Relaxed structures: Si0.3125Ge0.6875/Si0.71875Ge0.28125 on Si0.75Ge0.25(001)

Each layer is strained to the substrate's lattice, and an alloy is one quasirandom cell.

A superlattice of the two layers (Ge45Si51), relaxed in r2SCAN:
96
Lattice="7.7584 0 0 0 7.7584 0 0 0 33.3837" pbc="T T T"
Si 0.026 0.013 0.674
Ge 3.849 0.011 0.663
Si 0.003 3.866 0.661
Ge 3.876 3.869 0.651
Si 1.917 0.017 2.065
Ge 5.839 0.008 2.063
Ge 1.913 3.862 2.077
Ge 5.846 3.871 2.074
Ge 1.951 1.907 3.517
Ge 5.804 1.934 3.532
Ge 5.827 5.823 3.501
Ge 1.929 5.851 3.463
Si 3.874 1.934 4.923
Ge 3.866 5.823 4.915
Ge 0.012 5.851 4.94
Ge 0.001 1.908 4.968
Ge 3.873 0.026 6.342
Ge 3.868 3.851 6.337
Ge 0.008 3.891 6.361
Si 0.005 7.746 6.367
Ge 1.913 0.002 7.788
Ge 1.939 3.876 7.814
Ge 5.817 3.904 7.789
Ge 5.844 7.733 7.763
Si 1.904 1.933 9.193
Ge 5.858 1.929 9.199
Si 1.957 5.825 9.188
Si 5.801 5.829 9.192
Si 3.875 5.831 10.535
Si 0.032 1.933 10.607
Ge 3.849 1.928 10.559
Ge 0.004 5.824 10.583
Ge 3.876 3.913 11.946
Si 0.029 0.022 11.983
Si 0.006 3.856 11.951
Ge 3.848 7.725 11.981
Ge 5.844 0.005 13.371
Ge 1.911 3.885 13.368
Ge 5.849 3.875 13.362
Si 1.915 7.754 13.378
Ge 1.958 1.917 14.79
Ge 5.799 1.942 14.825
Ge 1.918 5.843 14.794
Ge 5.84 5.817 14.804
Ge 0.01 1.934 16.246
Si 3.868 1.958 16.213
Ge 3.877 5.8 16.217
Ge 0.001 5.825 16.276
Ge 3.875 0.032 17.624
Si 3.873 3.849 17.601
Si 0.006 3.869 17.637
Si 0.005 0.011 17.661
Si 1.923 0.007 19.02
Si 5.837 0.032 18.996
Si 5.813 3.846 18.955
Si 1.946 3.871 18.968
Si 1.939 1.959 20.348
Si 1.941 5.799 20.332
Ge 5.818 5.81 20.339
Si 5.82 1.949 20.356
Si 0.007 1.971 21.698
Si 3.874 1.967 21.696
Si 0.03 5.788 21.706
Si 3.85 5.791 21.701
Ge 0.041 0.001 23.07
Si 3.891 3.883 23.065
Si 7.749 3.879 23.071
Ge 3.839 7.755 23.064
Si 5.819 3.886 24.413
Ge 1.941 3.882 24.464
Si 1.946 7.756 24.514
Ge 5.815 7.752 24.463
Si 1.963 1.929 25.847
Ge 5.796 1.981 25.844
Si 1.939 5.83 25.871
Ge 5.822 5.777 25.869
Ge 0.031 1.946 27.243
Si 3.851 1.971 27.229
Si 0.026 5.812 27.248
Si 3.855 5.788 27.234
Ge 3.874 0.002 28.596
Si 0.015 3.901 28.619
Si 3.862 3.878 28.609
Si 0.006 7.736 28.606
Si 5.822 3.862 29.94
Si 5.846 0.018 29.955
Si 1.936 3.885 29.978
Si 1.913 7.753 29.983
Si 1.927 1.941 31.316
Si 5.832 1.939 31.31
Si 1.93 5.818 31.334
Ge 5.828 5.82 31.33
Si 3.878 1.936 32.634
Si 0.002 1.94 32.686
Si 0.027 5.819 32.726
Si 3.852 5.823 32.674
